Relaxed crystal structures

LiB12 (R-3m), relaxed in r2SCAN:
{"group": "R-3m", "cell": {"a": 4.944, "c": 12.81}, "sites": [["Li", "3b", 0, 0, 0.5], ["B", "18h", 0.1184, -0.1184, 0.8916], ["B", "18h", 0.1969, -0.1969, 0.0191]]}

HeB12 (R-3m), relaxed in r2SCAN:
{"group": "R-3m", "cell": {"a": 4.915, "c": 12.801}, "sites": [["He", "3b", 0, 0, 0.5], ["B", "18h", 0.1184, -0.1184, 0.8915], ["B", "18h", 0.1956, -0.1956, 0.022]]}

LaB12 (Fm-3m), relaxed in r2SCAN:
{"group": "Fm-3m", "cell": {"a": 8.294}, "sites": [["La", "4a", 0, 0, 0], ["B", "48g", 0.0999, 0.25, 0.25]]}

ScB12 (I-42m), relaxed in r2SCAN:
{"group": "I-42m", "cell": {"a": 5.177, "c": 7.528}, "sites": [["Sc", "2a", 0, 0, 0], ["B", "8g", 0.3379, 0, 0.5], ["B", "8i", 0.14, 0.14, 0.3193], ["B", "8i", 0.1924, 0.1924, 0.6607]]}

TaB12 (Fm-3m), relaxed in r2SCAN:
{"group": "Fm-3m", "cell": {"a": 7.323}, "sites": [["Ta", "4a", 0, 0, 0], ["B", "48i", 0.5, 0.1701, 0.1701]]}

NaB12 (Fm-3m), relaxed in r2SCAN:
{"group": "Fm-3m", "cell": {"a": 7.466}, "sites": [["Na", "4a", 0, 0, 0], ["B", "48i", 0.5, 0.1683, 0.1683]]}

NaB12 (I-42m), relaxed in r2SCAN:
{"group": "I-42m", "cell": {"a": 5.132, "c": 7.8}, "sites": [["Na", "2a", 0, 0, 0], ["B", "8g", 0.3247, 0, 0.5], ["B", "8i", 0.1272, 0.1272, 0.3091], ["B", "8i", 0.1998, 0.1998, 0.6589]]}

LiB12 (I-42m), relaxed in r2SCAN:
{"group": "I-42m", "cell": {"a": 5.079, "c": 7.759}, "sites": [["Li", "2a", 0, 0, 0], ["B", "8g", 0.3254, 0, 0.5], ["B", "8i", 0.1255, 0.1255, 0.3072], ["B", "8i", 0.2033, 0.2033, 0.6571]]}
